Relaxed surfaces of TiGe (Pnma)

Miller indices refer to the conventional cell with roughly a = 6.7 Å, b = 3.8 Å, c = 5.1 Å. A slab's termination, or an adsorbate's site, needn't be the most stable one. Unless it was free, the lattice is the bulk crystal's, which may come from another functional.

A (210) slab (12 Ge and 12 Ti atoms), relaxed in RPBE:
24
Lattice="5.1775 0 0 0 10.1682 0 0 0 20.5037" pbc="T T F"
Ge 4.356 4.624 7.224
Ge 3.41 9.708 7.224
Ti 3.258 2.098 7.665
Ge 0.763 2.691 7.743
Ti 4.509 7.182 7.665
Ge 1.825 7.775 7.743
Ti 0.7 0.04 8.049
Ti 1.888 5.124 8.049
Ge 4.427 1.81 9.888
Ge 3.34 6.894 9.888
Ti 4.507 4.444 10.011
Ti 3.259 9.529 10.011
Ti 1.919 2.302 10.493
Ti 0.67 7.386 10.493
Ge 1.838 4.937 10.616
Ge 0.751 10.021 10.616
Ti 4.477 1.622 12.454
Ti 3.289 6.706 12.454
Ge 3.352 4.055 12.761
Ti 0.669 4.648 12.839
Ge 4.414 9.139 12.761
Ti 1.92 9.733 12.839
Ge 1.767 2.123 13.279
Ge 0.822 7.207 13.279

A (210) slab with H added as an adsorbate (12 Ge, 1 H and 12 Ti atoms), relaxed in RPBE with the first 12 atoms held:
25
Lattice="5.1775 0 0 0 10.1682 0 0 0 20.5037" pbc="T T F"
Ge 4.356 4.624 5.974
Ge 3.41 9.708 5.974
Ti 3.258 2.098 6.415
Ti 4.509 7.182 6.415
Ge 0.763 2.691 6.493
Ge 1.825 7.775 6.493
Ti 0.7 0.04 6.799
Ti 1.888 5.124 6.799
Ge 4.427 1.81 8.638
Ge 3.34 6.894 8.638
Ti 4.507 4.444 8.761
Ti 3.259 9.529 8.761
Ti 0.671 7.398 9.246
Ti 1.913 2.321 9.288
Ge 1.816 4.945 9.37
Ge 0.743 10.025 9.379
Ti 4.394 1.542 11.188
Ti 3.277 6.667 11.201
Ge 3.409 4.016 11.352
Ge 4.399 9.071 11.525
Ti 1.896 9.636 11.611
Ti 0.715 4.546 11.65
Ge 1.723 2.011 12.043
Ge 0.809 7.13 12.048
H 1.337 3.335 13.075

A (210) slab with H added as an adsorbate (12 Ge, 1 H and 12 Ti atoms), relaxed in RPBE with the first 12 atoms held:
25
Lattice="5.1775 0 0 0 10.1682 0 0 0 20.5037" pbc="T T F"
Ge 4.356 4.624 5.974
Ge 3.41 9.708 5.974
Ti 3.258 2.098 6.415
Ti 4.509 7.182 6.415
Ge 0.763 2.691 6.493
Ge 1.825 7.775 6.493
Ti 0.7 0.04 6.799
Ti 1.888 5.124 6.799
Ge 4.427 1.81 8.638
Ge 3.34 6.894 8.638
Ti 4.507 4.444 8.761
Ti 3.259 9.529 8.761
Ti 1.908 2.293 9.232
Ti 0.675 7.384 9.233
Ge 1.823 4.935 9.368
Ge 0.754 10.011 9.362
Ti 4.466 1.59 11.202
Ti 3.442 6.607 11.228
Ge 3.32 3.969 11.385
Ge 4.454 9.118 11.532
Ti 0.628 4.747 11.625
Ti 1.967 9.796 11.574
Ge 1.062 7.322 11.962
Ge 1.727 2.149 12.055
H 4.552 5.8 12.531

A (210) slab with N added as an adsorbate (12 Ge, 1 N and 12 Ti atoms), relaxed in RPBE with the first 12 atoms held:
25
Lattice="5.1775 0 0 0 10.1682 0 0 0 20.5037" pbc="T T F"
Ge 4.356 4.624 5.974
Ge 3.41 9.708 5.974
Ti 3.258 2.098 6.415
Ti 4.509 7.182 6.415
Ge 0.763 2.691 6.493
Ge 1.825 7.775 6.493
Ti 0.7 0.04 6.799
Ti 1.888 5.124 6.799
Ge 4.427 1.81 8.638
Ge 3.34 6.894 8.638
Ti 4.507 4.444 8.761
Ti 3.259 9.529 8.761
Ti 1.904 2.306 9.243
Ti 0.679 7.408 9.219
Ge 1.809 4.941 9.361
Ge 0.76 10.023 9.366
Ti 4.463 1.588 11.193
Ge 3.289 3.924 11.309
Ti 3.511 6.603 11.318
Ge 4.437 9.146 11.423
Ti 1.953 9.794 11.605
Ti 0.629 4.698 11.675
Ge 1.71 2.119 12.103
Ge 1.088 7.352 12.137
N 4.862 6.078 12.611
